Relaxed point defects in Na2TaAuO4 (C2/c)

Each is one defect in a periodic cell, named by the atoms that it adds and removes. Nearby atoms may have rearranged, and its site needn't be the most stable one. Unless it was free, the lattice is the bulk crystal's, which may come from another functional.

One interstitial Au atom (Au17Na32O64Ta16, charge +1), loosely relaxed in r2SCAN:
129
Lattice="-0.1867 6.6745 10.8881 -0.1867 -6.6745 10.8881 11.525 -3.3373 5.4228" pbc="T T T"
O 1.596 -0.654 2.146
Na -0.058 -0.869 4.073
Au 5.688 -0.895 4.154
O 3.657 -0.64 4.243
Ta 8.892 -2.472 4.94
O 1.525 0.612 4.856
O 1.374 -2.228 5.179
Ta 2.557 -0.946 5.927
Au 5.679 -2.879 6.627
O 7.762 -2.849 6.594
O 3.717 -2.297 6.596
Na -0.115 -2.649 6.82
O 3.49 0.635 6.924
Au 6.202 -0.362 6.983
O 1.478 -0.695 7.617
Ta 8.854 -4.322 7.674
Na 8.887 -0.846 7.692
O 1.332 -4.431 7.927
O 1.325 2.23 7.907
Ta 2.488 0.912 8.617
O 9.854 -2.747 8.699
Na 2.74 -2.546 8.66
O 3.709 2.171 9.337
O 3.707 -4.472 9.362
O 7.756 -4.015 9.357
Au 5.716 -4.231 9.457
Na -0.161 -0.852 9.531
Na -0.161 2.691 9.511
Na -0.146 5.807 9.511
Na -0.153 -3.981 9.564
O 7.607 -1.175 9.688
Au 5.598 -0.899 9.653
O 3.565 -0.643 9.67
O 1.45 -6.044 10.325
O 1.441 0.617 10.317
Na 8.551 0.779 10.339
Na 8.544 -5.903 10.396
Ta 8.801 -2.457 10.394
O 1.309 -2.243 10.631
O 1.315 4.433 10.614
O 9.965 -1.146 11.106
Ta 2.463 -0.927 11.348
Na 2.723 -4.142 11.394
O 9.805 -4.009 11.443
Na 2.707 2.535 11.357
O 7.7 -2.731 12.073
O 3.666 -2.197 12.07
O 3.668 4.463 12.058
Na -0.182 -5.869 12.22
Au 5.665 -2.485 12.155
Na 11.399 -2.528 12.239
Na 11.397 0.678 12.214
Na -0.186 0.851 12.223
Na -0.185 4 12.239
Au 5.545 -5.839 12.321
Na -0.106 -2.633 12.318
Au 5.545 0.861 12.283
O 3.511 -6.057 12.399
O 7.544 -5.563 12.423
O 3.507 0.641 12.379
O 7.552 1.105 12.365
O 1.405 -0.644 13.034
Na 8.497 -7.504 13.1
Ta 8.744 -4.286 13.126
Na 8.497 -0.823 13.077
Ta 8.741 2.373 13.096
O 1.253 2.238 13.335
O 1.244 -4.458 13.353
O 9.906 1.074 13.829
O 9.897 -5.587 13.87
Ta 2.4 -5.772 14.077
O 9.755 -2.718 14.147
Na 2.683 -2.523 14.104
Ta 2.414 0.932 14.057
Na 2.658 4.14 14.098
O 3.596 -4.47 14.765
Au 5.601 -4.177 14.777
O 7.639 -3.974 14.801
O 3.608 2.204 14.775
Au 5.616 2.426 14.847
O 7.653 2.649 14.782
Na -0.227 -3.99 14.992
Na -0.245 -0.814 15.006
Au 5.496 -0.849 14.997
O 7.502 -7.87 15.125
O 7.498 -1.148 15.105
O 3.456 -0.614 15.108
Na 8.465 -5.907 15.806
Ta 8.711 -2.399 15.832
O 1.35 0.663 15.755
Na 8.462 0.774 15.818
O 1.219 -2.219 16.086
O 9.871 -1.09 16.543
O 9.855 -7.844 16.578
Na 2.4 -4.096 16.787
Ta 2.353 -0.873 16.798
Na 2.495 2.52 16.785
O 9.724 -3.943 16.866
O 9.731 2.647 16.879
Au 5.051 -4.647 17.461
O 7.639 -2.648 17.543
O 3.594 -2.093 17.528
Au 5.64 -2.124 17.655
O 3.404 0.686 17.834
Au 5.456 0.85 17.77
O 7.627 -5.602 17.861
O 7.472 1.054 17.874
O 1.299 -0.611 18.481
Ta 8.706 -4.27 18.56
Na 8.52 -0.82 18.572
O 9.895 -5.536 19.329
O 9.834 1.057 19.294
Na 2.591 -2.543 19.534
Ta 2.314 0.942 19.533
O 9.701 -2.685 19.626
O 7.566 -3.984 20.213
Au 5.531 -4.246 20.285
Na 11.266 -0.682 20.396
Au 5.411 -0.87 20.487
O 7.412 -1.156 20.571
O 3.372 -0.631 20.551
Ta 8.615 -2.423 21.282
O 9.753 -1.112 22.032
Ta 2.286 -0.937 22.236
O 9.628 -3.992 22.317
O 7.514 -2.734 22.963
Au 5.481 -2.496 23.044
Na 11.19 -2.483 23.165
O 9.571 -2.743 25.043

O in place of one Na atom (Au16Na31O65Ta16, charge -1), loosely relaxed in r2SCAN:
128
Lattice="-0.1867 6.6745 10.8881 -0.1867 -6.6745 10.8881 11.525 -3.3373 5.4228" pbc="T T T"
O 1.599 -0.674 2.162
Na -0.042 -0.86 4.075
Au 5.704 -0.902 4.147
O 3.672 -0.694 4.26
Ta 8.871 -2.454 4.915
O 1.575 0.586 4.903
O 1.397 -2.261 5.215
Ta 2.565 -0.952 5.941
O 7.807 -2.737 6.62
Au 5.767 -2.509 6.727
O 3.76 -2.228 6.662
Na -0.089 0.824 6.766
Na -0.046 -2.708 6.895
Au 5.682 0.836 6.867
O 3.627 0.609 6.969
Ta 8.862 -4.293 7.648
Na 8.634 -0.815 7.605
O 1.503 -0.652 7.613
O 1.345 2.215 7.881
O 1.328 -4.433 7.958
Ta 2.508 0.924 8.642
O 9.876 -2.721 8.675
Na 2.8 -2.524 8.707
O 7.772 -4.009 9.336
O 3.69 2.234 9.315
O 3.707 -4.482 9.381
Au 5.726 -4.231 9.452
O 7.586 -1.203 9.633
Au 5.586 -0.888 9.579
O 3.567 -0.593 9.698
Na -0.025 -3.87 9.778
O 1.451 -6.037 10.347
O 1.447 0.659 10.322
Na 8.185 0.824 10.346
Na 8.592 -5.891 10.365
Ta 8.815 -2.435 10.359
O 1.374 -2.214 10.57
O 1.304 4.438 10.613
O 9.973 -1.141 11.087
Na 2.691 -4.125 11.433
O 9.823 -3.99 11.404
Ta 2.445 -0.927 11.381
Na 2.704 2.54 11.357
O 7.709 -2.719 12.04
O 3.659 -2.181 12.106
Na 11.318 0.618 12.089
O 3.659 4.459 12.064
Na -0.193 -5.779 12.246
Au 5.667 -2.476 12.159
Na -0.205 0.838 12.224
Na -0.207 3.993 12.225
Au 5.569 -5.834 12.305
Au 5.537 0.882 12.331
O 3.527 -6.066 12.403
O 7.582 -5.559 12.386
O 3.513 0.683 12.403
O 7.54 1.118 12.423
Na 8.495 -0.816 13.05
Na 8.536 -7.5 13.074
Ta 8.759 -4.265 13.087
O 1.437 -0.569 13.05
Ta 8.771 2.392 13.091
O 1.31 -4.521 13.398
O 1.247 2.261 13.351
O 9.931 -5.54 13.845
O 9.928 1.076 13.81
Ta 2.464 -5.792 14.113
Na 2.585 -2.563 14.097
O 9.765 -2.649 14.095
Ta 2.41 0.951 14.079
Na 2.657 4.132 14.1
O 3.637 -4.491 14.824
O 7.672 -3.96 14.757
O 3.606 2.218 14.814
O 7.651 2.664 14.769
Au 5.641 -4.209 14.88
Na -0.212 -0.874 14.862
Na 11.361 -0.629 14.893
Au 5.614 2.466 14.889
Na 11.34 -4.181 15.028
Au 5.465 -0.851 15.025
Na -0.233 2.687 14.993
O 7.524 -7.816 15.095
O 7.463 -1.118 15.092
O 3.429 -0.626 15.118
Na 8.575 -5.894 15.796
Ta 8.72 -2.365 15.765
O 1.34 0.657 15.768
Na 8.443 0.796 15.797
O 1.198 -2.217 16.063
O 9.847 -7.874 16.512
O 9.85 -1.043 16.524
O 9.685 -3.841 16.727
Na 2.622 -4.144 16.836
Ta 2.345 -0.912 16.804
Na 2.612 2.531 16.837
O 9.726 2.65 16.857
O 7.63 -2.718 17.503
O 3.558 -2.181 17.503
Au 5.576 -2.463 17.591
O 7.522 -5.535 17.797
Au 5.448 0.858 17.761
O 7.465 1.114 17.837
O 3.401 0.647 17.855
O 10.321 -5.412 18.498
Ta 8.7 -4.231 18.459
Na 8.409 -0.812 18.524
O 1.299 -0.622 18.495
O 9.832 1.08 19.285
Na 2.535 -2.519 19.528
Ta 2.316 0.933 19.547
O 9.693 -2.729 19.562
O 9.555 -5.699 19.75
Na 11.195 -7.285 20.203
Au 5.506 -4.127 20.243
O 7.54 -3.904 20.165
Na -0.339 -0.841 20.402
Au 5.413 -0.858 20.473
O 7.429 -1.124 20.565
O 3.363 -0.636 20.566
Ta 8.606 -2.436 21.248
O 9.773 -1.132 21.988
O 9.616 -3.988 22.3
Ta 2.273 -0.936 22.256
O 7.518 -2.728 22.931
Au 5.48 -2.491 23.029
Na 11.207 -2.493 23.137
O 9.563 -2.754 25.002

O in place of one Na atom (Au16Na31O65Ta16, charge -3), loosely relaxed in r2SCAN:
128
Lattice="-0.1867 6.6745 10.8881 -0.1867 -6.6745 10.8881 11.525 -3.3373 5.4228" pbc="T T T"
Na 0.004 0.771 1.499
O 1.62 -0.678 2.233
Na -0.041 -0.888 4.116
Au 5.716 -0.994 4.184
O 3.692 -0.708 4.32
Ta 8.881 -2.628 4.891
O 1.587 0.548 4.956
O 1.417 -2.273 5.264
Ta 2.578 -0.967 6.005
O 7.817 -2.837 6.622
O 3.777 -2.234 6.735
Au 5.785 -2.559 6.761
Na -0.082 0.835 6.768
Na -0.113 -2.714 6.859
O 3.577 0.619 7.013
Au 5.606 0.884 7.011
Na 8.824 -0.857 7.521
Ta 8.845 -4.402 7.664
O 1.51 -0.689 7.673
O 1.37 2.154 7.955
O 1.293 -4.389 8.063
O 9.846 -2.86 8.657
Ta 2.518 0.895 8.718
Na 2.698 -2.533 8.757
O 7.746 -4.137 9.35
O 3.705 2.196 9.397
O 3.68 -4.444 9.466
Au 5.705 -4.273 9.495
O 7.582 -1.305 9.552
Au 5.575 -1.003 9.569
O 3.557 -0.676 9.767
Na 8.091 0.799 10.066
Ta 8.806 -2.514 10.325
O 1.46 -6.052 10.433
Na 8.623 -5.927 10.444
O 1.483 0.614 10.416
O 1.326 4.45 10.647
O 1.338 -2.245 10.784
O 9.9 -1.262 11.115
O 9.836 -4.065 11.418
Na 2.703 2.536 11.414
Na 2.728 -4.146 11.51
Ta 2.467 -0.924 11.474
O 7.702 -2.803 12.023
O 3.67 4.445 12.117
Au 5.68 -2.529 12.191
O 3.677 -2.187 12.203
Na -0.125 1.087 12.245
O 7.568 1.075 12.235
Au 5.56 0.853 12.284
Au 5.589 -5.867 12.404
O 3.545 -6.085 12.49
O 7.597 -5.597 12.485
O 3.524 0.664 12.479
Na 0.075 -2.729 12.99
Na 8.479 -0.849 12.981
Ta 8.783 2.355 12.968
Na 8.552 -7.569 13.077
Ta 8.802 -4.281 13.132
O 1.422 -0.588 13.156
O 1.362 -4.498 13.414
O 1.309 2.293 13.416
O 9.963 1.033 13.602
O 9.959 -5.558 13.892
O 9.778 -2.669 14.085
Na 2.628 4.145 14.148
Ta 2.453 -5.784 14.192
Ta 2.444 0.977 14.167
Na 2.798 -2.535 14.273
Na 11.21 -0.578 14.648
O 7.672 2.536 14.69
O 7.697 -3.943 14.788
O 3.647 -4.518 14.931
Au 5.66 -4.204 14.936
O 3.633 2.261 14.868
Au 5.645 2.427 14.864
O 7.475 -1.098 15.037
Na -0.19 -0.611 15.021
O 7.54 -7.946 15.109
Au 5.499 -0.799 15.061
Na 11.269 -4.202 15.22
O 3.472 -0.559 15.216
Na 11.312 -7.039 15.264
Na 8.169 -5.946 15.817
Ta 8.75 -2.322 15.806
Na 8.404 0.764 15.786
O 1.396 0.747 15.857
O 1.244 -2.099 16.11
O 9.837 -0.87 16.416
O 9.989 -8.239 16.472
O 9.685 2.446 16.843
Na 2.473 -4.118 16.9
O 9.889 -3.462 16.856
Ta 2.379 -0.865 16.911
Na 2.6 2.552 16.892
O 9.778 -5.791 17.309
O 7.618 -2.775 17.408
Na 11.204 0.707 17.523
Au 5.597 -2.519 17.563
O 3.565 -2.175 17.572
Au 5.433 0.83 17.829
O 7.441 1.005 17.851
O 7.387 -5.601 18.011
O 3.396 0.713 17.954
Ta 8.928 -4.482 18.358
Na 8.392 -0.915 18.513
O 1.321 -0.559 18.582
O 9.853 1.007 19.297
O 9.755 -2.578 19.561
Na 2.529 -2.543 19.588
Ta 2.276 0.971 19.641
O 9.799 -5.365 19.804
O 7.555 -3.829 20.166
Au 5.534 -4.076 20.298
Na -0.318 -0.889 20.32
Na 11.227 -0.652 20.382
Au 5.419 -0.832 20.525
O 7.427 -1.069 20.56
O 3.369 -0.62 20.629
Ta 8.624 -2.428 21.153
O 9.76 -1.092 22.021
Na 10.684 -5.994 22.064
O 9.669 -3.896 22.262
Ta 2.292 -0.94 22.313
O 7.521 -2.748 22.907
Au 5.499 -2.517 23.039
Na 11.172 -2.443 23.214
O 9.553 -2.849 24.952

O in place of one Ta atom (Au16Na32O65Ta15, charge -3), loosely relaxed in r2SCAN:
128
Lattice="-0.1867 6.6745 10.8881 -0.1867 -6.6745 10.8881 11.525 -3.3373 5.4228" pbc="T T T"
O 1.409 -0.925 1.933
Na 0.176 -0.789 3.913
Au 5.725 -0.852 4.219
Na 0.378 2.317 4.298
O 3.745 -0.706 4.422
Ta 8.923 -2.407 4.963
O 1.416 -2.279 5.183
O 1.374 0.552 5.316
Ta 2.533 -0.848 5.853
O 7.808 -2.688 6.626
Au 5.719 -2.45 6.776
O 3.721 -2.194 6.794
Na -0.096 3.944 6.825
Na 0.056 -2.574 6.948
Au 5.631 0.819 6.911
O 3.609 0.618 7.037
Ta 8.87 -4.261 7.659
Na 8.663 -0.801 7.657
O 1.502 -0.715 7.788
O 1.358 -4.449 7.934
O 1.309 2.192 7.938
Ta 2.456 0.859 8.647
O 9.908 -2.709 8.7
Na 2.755 -2.539 8.738
O 7.78 -3.956 9.339
O 3.71 -4.488 9.419
Au 5.726 -4.195 9.444
O 3.686 2.137 9.361
Au 5.679 2.43 9.451
Au 5.62 -0.853 9.624
Na -0.119 2.689 9.581
Na -0.006 -4.046 9.654
O 7.649 -1.135 9.687
O 3.57 -0.623 9.765
O 1.415 -6.054 10.299
Na 8.585 -5.873 10.347
Ta 8.861 -2.413 10.381
O 1.41 0.638 10.384
Na 8.614 0.801 10.365
O 1.332 4.32 10.455
O 1.264 -2.206 10.669
O 10.003 -1.106 11.127
Na 2.601 2.498 11.336
O 9.789 -3.976 11.437
Ta 2.432 -0.909 11.387
Na 2.971 -4.287 11.641
O 3.7 -6.346 11.963
O 7.716 -2.692 12.054
O 3.665 -2.149 12.099
O 3.609 4.288 12.066
Au 5.617 -5.974 12.157
Au 5.676 -2.419 12.16
Na -0.138 4.048 12.216
Na -0.015 -5.813 12.271
Na -0.161 -2.635 12.339
Na 11.382 -2.573 12.335
Au 5.518 0.895 12.328
O 7.587 -5.581 12.379
O 3.472 0.664 12.443
O 7.546 1.15 12.392
Na 8.555 -7.486 13.102
Ta 8.72 -4.277 13.098
Na 8.499 -0.792 13.075
O 1.355 -0.6 13.07
Ta 8.743 2.425 13.106
O 1.387 -4.08 13.285
O 1.183 2.25 13.363
O 9.886 1.1 13.829
O 9.897 -5.548 13.862
O 2.43 -4.963 13.887
Na 2.549 -2.313 14.095
Ta 2.374 0.995 14.111
Na 2.671 4.263 14.114
O 9.727 -2.708 14.158
Au 5.441 -4.208 14.613
O 3.381 -4.176 14.747
O 7.56 -3.974 14.735
O 3.574 2.26 14.815
O 7.656 2.719 14.794
Au 5.596 2.521 14.895
Na 11.342 -4.181 14.992
Au 5.457 -0.827 15.033
Na -0.208 2.805 15.046
O 7.56 -7.799 15.127
O 7.468 -1.126 15.093
O 3.43 -0.557 15.149
Na 8.428 -5.849 15.799
Ta 8.644 -2.42 15.803
O 1.303 0.66 15.77
Na 8.439 0.804 15.804
O 1.161 -2.207 16.077
O 9.798 -1.119 16.544
O 9.916 -7.801 16.599
Na 2.592 -4.27 16.794
O 9.664 -3.97 16.848
Ta 2.322 -0.913 16.832
Na 2.623 2.609 16.883
O 9.725 2.69 16.861
O 7.556 -2.707 17.494
O 3.504 -2.236 17.489
Au 5.509 -2.493 17.573
Na 11.267 -2.472 17.695
Na -0.297 0.894 17.693
Au 5.437 0.891 17.745
O 7.452 -5.564 17.836
O 3.392 0.644 17.821
O 7.463 1.151 17.842
O 1.239 -0.62 18.446
Ta 8.612 -4.257 18.545
Na 8.394 -0.802 18.519
O 9.787 -5.532 19.264
O 9.821 1.098 19.28
Na 2.514 -2.63 19.533
O 9.626 -2.694 19.571
Ta 2.35 0.902 19.58
O 7.543 -3.984 20.243
O 3.305 -0.729 20.35
Na 11.235 -4.185 20.409
Na -0.295 -0.878 20.382
Au 5.342 -0.927 20.371
O 7.379 -1.139 20.543
Ta 8.575 -2.399 21.263
O 9.738 -1.102 21.991
O 9.611 -3.964 22.309
Ta 2.265 -0.997 22.292
O 7.504 -2.691 22.953
Au 5.433 -2.533 23.008
O 9.586 -2.708 25.035

O in place of one Ta atom (Au16Na32O65Ta15, charge -5), loosely relaxed in r2SCAN:
128
Lattice="-0.1867 6.6745 10.8881 -0.1867 -6.6745 10.8881 11.525 -3.3373 5.4228" pbc="T T T"
O 1.431 -1.053 1.901
Na 0.348 -0.431 3.761
Au 5.728 -0.927 4.186
O 3.753 -0.826 4.432
Ta 8.933 -2.417 4.913
O 1.427 -2.367 5.247
O 1.433 0.441 5.395
Ta 2.562 -0.953 5.891
O 7.816 -2.693 6.577
Au 5.737 -2.494 6.783
Na -0.047 3.872 6.828
O 3.748 -2.292 6.888
Au 5.643 0.836 6.852
O 3.634 0.581 7.019
Na 0.188 -2.682 7.123
Ta 8.867 -4.242 7.647
Na 8.587 -0.788 7.595
O 1.538 -0.757 7.821
O 1.303 2.164 7.902
O 1.364 -4.509 8.055
Ta 2.466 0.848 8.612
O 9.822 -2.67 8.659
Na 2.838 -2.604 8.862
O 7.771 -3.973 9.339
O 3.696 2.134 9.328
O 3.75 -4.605 9.424
Au 5.736 -4.266 9.469
Na -0.149 -0.767 9.481
Na -0.102 5.724 9.47
O 7.614 -1.119 9.647
Au 5.599 -0.833 9.64
Na -0.084 2.6 9.57
O 3.57 -0.605 9.785
Na 0.476 -4.143 10.205
O 1.444 -6.223 10.294
Na 8.51 0.833 10.334
Na 8.66 -5.835 10.367
Ta 8.817 -2.399 10.362
O 1.423 0.687 10.36
O 1.343 4.231 10.428
O 1.211 -2.073 10.607
O 9.945 -1.068 11.098
Na 2.609 2.441 11.306
O 9.781 -3.912 11.405
Ta 2.428 -0.912 11.406
O 3.736 -6.471 11.992
O 7.686 -2.672 12.046
O 3.597 -2.212 12.069
O 3.631 4.189 12.053
Au 5.654 -6.024 12.181
Au 5.615 -2.479 12.162
Na -0.155 3.986 12.191
Na -0.031 -5.848 12.275
Na 11.391 -2.547 12.256
Au 5.511 0.876 12.332
O 7.618 -5.552 12.389
O 7.536 1.151 12.36
O 3.472 0.658 12.461
Na 3.046 -4.619 12.814
O 0.903 -3.878 12.806
Na 8.497 -0.782 13.05
Na 8.639 -7.453 13.096
Ta 8.742 -4.233 13.083
O 1.329 -0.562 13.075
Ta 8.755 2.409 13.075
O 1.189 2.26 13.385
O 9.939 -5.483 13.81
O 9.89 1.071 13.787
O 1.126 -4.9 13.928
O 9.792 -2.6 14.136
Na 2.303 -2.522 14.071
Ta 2.359 0.977 14.132
Na 2.654 4.198 14.105
Au 5.691 -3.978 14.828
O 7.776 -3.957 14.808
O 3.793 -3.903 14.757
O 3.584 2.225 14.838
O 7.659 2.687 14.756
Au 5.603 2.481 14.89
Au 5.445 -0.872 15.008
O 7.567 -7.823 15.056
O 7.503 -1.094 15.088
O 3.389 -0.613 15.113
Na -0.198 2.918 15.055
Na 8.482 -5.883 15.753
Ta 8.694 -2.364 15.794
O 1.304 0.686 15.792
Na 8.46 0.821 15.8
O 1.075 -2.166 16.033
Na 2.54 -4.423 16.397
O 9.877 -7.773 16.502
O 9.848 -1.064 16.567
Ta 2.329 -0.974 16.797
O 9.733 2.691 16.841
O 9.713 -3.917 16.886
Na 2.635 2.542 16.91
O 7.585 -2.644 17.492
O 3.469 -2.294 17.475
Na 11.131 -5.673 17.555
Au 5.498 -2.512 17.55
Na 11.296 -2.432 17.689
Na -0.271 0.879 17.736
Au 5.439 0.862 17.73
O 7.472 -5.518 17.777
O 3.396 0.583 17.812
O 7.464 1.162 17.828
O 1.252 -0.674 18.436
Ta 8.576 -4.192 18.531
Na 8.413 -0.762 18.531
O 9.733 -5.475 19.302
O 9.828 1.129 19.265
Na 2.497 -2.685 19.471
O 9.63 -2.641 19.572
Ta 2.382 0.813 19.594
O 7.527 -3.916 20.228
Na 11.129 -7.096 20.264
Au 5.484 -4.208 20.304
O 3.344 -0.832 20.341
Na 11.221 -4.08 20.404
Au 5.382 -0.955 20.367
O 7.424 -1.079 20.559
Ta 8.6 -2.363 21.271
O 9.777 -1.091 22.012
O 9.611 -3.96 22.275
Ta 2.277 -1.088 22.271
O 7.53 -2.671 22.952
Au 5.454 -2.573 23.006
O 9.594 -2.768 24.999

O in place of one Ta atom (Au16Na32O65Ta15, charge -7), loosely relaxed in r2SCAN:
128
Lattice="-0.1867 6.6745 10.8881 -0.1867 -6.6745 10.8881 11.525 -3.3373 5.4228" pbc="T T T"
O 1.425 -1.057 1.903
Na 0.346 -0.435 3.779
Au 5.745 -0.887 4.18
O 3.765 -0.856 4.423
Ta 8.948 -2.369 4.879
O 1.427 -2.331 5.234
O 1.46 0.47 5.392
Ta 2.579 -0.931 5.886
O 7.803 -2.682 6.554
Au 5.729 -2.496 6.762
Na -0.113 0.795 6.834
O 3.738 -2.295 6.891
Au 5.65 0.832 6.867
Na -0.087 3.849 6.872
O 3.645 0.568 7.039
Na 0.205 -2.641 7.106
Ta 8.857 -4.222 7.622
Na 8.59 -0.788 7.596
O 1.545 -0.744 7.812
O 1.33 2.178 7.894
O 1.364 -4.457 8.075
O 9.824 -2.671 8.635
Ta 2.464 0.844 8.648
Na 2.836 -2.581 8.888
O 7.774 -3.964 9.323
O 3.704 2.151 9.325
O 3.747 -4.594 9.428
Au 5.733 -4.236 9.489
Na -0.155 -0.77 9.473
Na -0.108 5.762 9.483
O 7.607 -1.131 9.646
Na -0.037 2.59 9.599
Au 5.587 -0.812 9.697
O 3.555 -0.592 9.824
Na 0.428 -4.117 10.196
Na 8.515 0.838 10.247
O 1.444 -6.193 10.326
Na 8.682 -5.807 10.341
O 1.383 0.705 10.324
Ta 8.827 -2.404 10.366
O 1.359 4.247 10.425
O 1.15 -2.052 10.585
O 9.961 -1.072 11.091
Na 2.63 2.435 11.319
O 9.839 -3.934 11.376
Ta 2.383 -0.931 11.467
O 3.746 -6.466 12.002
O 7.737 -2.715 12.007
O 3.464 -2.336 12.024
Au 5.577 -2.529 12.093
O 3.64 4.201 12.056
Au 5.665 -5.991 12.173
O 7.682 1.272 12.169
Na -0.125 3.927 12.213
Na -0.059 -5.854 12.284
O 7.636 -5.538 12.368
O 3.262 0.643 12.445
Na 3.013 -4.612 12.762
O 0.868 -3.902 12.825
Na 8.471 -0.736 13.024
Au 5.774 0.225 12.957
Ta 8.762 2.456 13.022
Na 8.682 -7.416 13.088
Ta 8.779 -4.225 13.071
O 1.208 -0.671 13.098
O 1.135 2.258 13.408
O 9.961 -5.505 13.784
O 9.907 1.149 13.798
O 1.125 -4.929 13.934
Na 2.339 -2.609 14.144
O 9.831 -2.638 14.094
Ta 2.339 0.949 14.12
Na 2.632 4.171 14.102
Au 5.306 -1.62 14.71
O 7.661 2.767 14.687
O 3.79 -4.178 14.81
O 7.803 -3.975 14.797
O 3.555 2.211 14.837
Au 5.59 2.468 14.78
Au 5.709 -4.234 14.872
O 7.586 -7.749 15.047
O 7.774 -0.986 15.129
O 3.137 -0.618 15.118
Na -0.168 2.882 15.081
Na 8.573 -5.853 15.779
Ta 8.756 -2.331 15.777
Na 8.462 0.933 15.766
O 1.187 0.758 15.857
O 1.013 -2.197 16.102
O 9.86 -7.74 16.546
Na 2.532 -4.359 16.551
O 9.972 -1.127 16.63
Ta 2.235 -0.915 16.791
O 9.722 2.723 16.815
O 9.748 -3.978 16.926
Na 2.609 2.553 16.892
O 7.59 -2.643 17.448
Au 5.498 -2.402 17.472
O 3.456 -2.214 17.456
Na 11.178 -5.63 17.625
Na 11.302 -2.478 17.734
Au 5.415 0.887 17.729
Na -0.284 0.957 17.743
O 7.474 -5.517 17.782
O 3.372 0.609 17.823
O 7.444 1.184 17.805
Ta 8.591 -4.182 18.512
Na 8.436 -0.75 18.474
O 1.203 -0.612 18.493
O 9.819 1.142 19.223
O 9.71 -5.478 19.33
Na 2.508 -2.653 19.461
O 9.626 -2.624 19.552
Ta 2.355 0.838 19.599
O 7.52 -3.866 20.21
Na 11.148 -7.091 20.274
Au 5.486 -4.162 20.273
Na 11.199 -4.074 20.42
Au 5.382 -0.921 20.352
O 3.341 -0.805 20.353
O 7.426 -1.034 20.508
Ta 8.613 -2.313 21.249
O 9.76 -1.007 21.981
O 9.659 -3.83 22.248
Ta 2.281 -1.077 22.277
O 7.539 -2.579 22.933
Au 5.467 -2.532 23
O 9.647 -2.648 25.024

O in place of one Ta atom (Au16Na32O65Ta15, charge -4, atomic moments summing to 0.9 μB), loosely relaxed in r2SCAN:
128
Lattice="-0.1867 6.6745 10.8881 -0.1867 -6.6745 10.8881 11.525 -3.3373 5.4228" pbc="T T T"
O 1.397 -1.022 1.936
Na 0.198 -0.77 3.894
Au 5.706 -0.911 4.186
Na 0.228 2.402 4.199
O 3.732 -0.777 4.418
Ta 8.915 -2.409 4.947
O 1.404 -2.318 5.207
O 1.375 0.517 5.308
Ta 2.523 -0.878 5.853
O 7.806 -2.679 6.623
Au 5.715 -2.456 6.785
O 3.715 -2.225 6.818
Na -0.064 3.921 6.84
Au 5.633 0.825 6.877
Na 0.127 -2.645 7.032
O 3.615 0.606 7.005
Na 8.674 -0.779 7.645
Ta 8.868 -4.245 7.661
O 1.514 -0.719 7.786
O 1.313 2.19 7.911
O 1.375 -4.486 7.991
Ta 2.47 0.869 8.616
O 9.89 -2.696 8.7
Na 2.805 -2.56 8.786
O 7.772 -3.952 9.345
O 3.697 2.147 9.331
O 3.714 -4.531 9.485
Au 5.724 -4.221 9.48
Na -0.143 -0.793 9.494
Na -0.101 5.762 9.497
Au 5.618 -0.833 9.625
Na -0.083 2.643 9.579
O 7.641 -1.121 9.674
O 3.575 -0.601 9.76
Na 0.209 -4.105 9.892
O 1.433 -6.126 10.315
Na 8.606 -5.85 10.369
Ta 8.843 -2.401 10.382
O 1.424 0.678 10.361
Na 8.604 0.814 10.356
O 1.349 4.283 10.448
O 1.242 -2.124 10.603
O 9.985 -1.09 11.122
Na 2.614 2.473 11.314
O 9.791 -3.95 11.424
Ta 2.425 -0.899 11.38
O 3.712 -6.418 12.041
Na 3.019 -4.354 11.975
O 7.714 -2.677 12.063
O 3.638 -2.159 12.068
O 3.621 4.235 12.072
Au 5.633 -6.005 12.22
Au 5.658 -2.423 12.162
Na -0.156 3.998 12.199
Na -0.013 -5.839 12.301
Na 11.396 -2.561 12.3
Au 5.524 0.882 12.327
O 7.604 -5.561 12.41
O 3.48 0.664 12.447
O 7.551 1.144 12.381
O 0.896 -3.847 12.933
Na 8.615 -7.473 13.104
Ta 8.752 -4.256 13.098
Na 8.519 -0.788 13.077
O 1.347 -0.58 13.059
Ta 8.752 2.414 13.101
O 1.198 2.242 13.386
O 1.622 -4.846 13.689
O 9.934 -5.517 13.846
O 9.892 1.085 13.821
Na 2.375 -2.475 14.054
Ta 2.378 0.963 14.121
Na 2.658 4.203 14.113
O 9.784 -2.646 14.155
Au 5.626 -4.058 14.758
O 7.706 -3.956 14.789
O 3.73 -3.935 14.758
O 3.585 2.223 14.837
O 7.657 2.695 14.785
Au 5.602 2.487 14.902
Au 5.461 -0.862 15.02
O 7.542 -7.828 15.081
O 7.499 -1.118 15.104
O 3.416 -0.614 15.124
Na -0.198 2.814 15.057
Na 8.409 -5.876 15.779
Ta 8.701 -2.388 15.811
O 1.309 0.643 15.782
Na 8.452 0.811 15.812
O 1.146 -2.227 16.065
O 9.863 -7.765 16.546
Na 2.628 -4.354 16.566
O 9.846 -1.079 16.567
Ta 2.337 -0.962 16.815
O 9.697 -3.937 16.884
Na 2.627 2.572 16.898
O 9.723 2.697 16.863
O 7.584 -2.66 17.499
O 3.509 -2.266 17.496
Na 11.132 -5.728 17.562
Au 5.522 -2.487 17.574
Na 11.284 -2.449 17.715
Na -0.267 0.871 17.719
O 7.454 -5.538 17.815
O 3.399 0.613 17.833
Au 5.439 0.879 17.753
O 7.463 1.162 17.845
O 1.263 -0.659 18.448
Na 8.407 -0.775 18.54
Ta 8.577 -4.218 18.556
O 9.737 -5.492 19.29
O 9.817 1.111 19.284
Na 2.51 -2.638 19.511
O 9.638 -2.663 19.591
Ta 2.383 0.859 19.607
Au 5.49 -4.216 20.33
O 7.536 -3.945 20.257
Na 11.238 -4.19 20.4
Au 5.372 -0.933 20.403
O 3.335 -0.766 20.377
O 7.411 -1.111 20.569
Ta 8.604 -2.381 21.283
O 9.769 -1.097 22.026
O 9.62 -3.965 22.305
Ta 2.269 -1.039 22.317
O 7.522 -2.686 22.965
Au 5.446 -2.555 23.027
O 9.59 -2.741 25.035
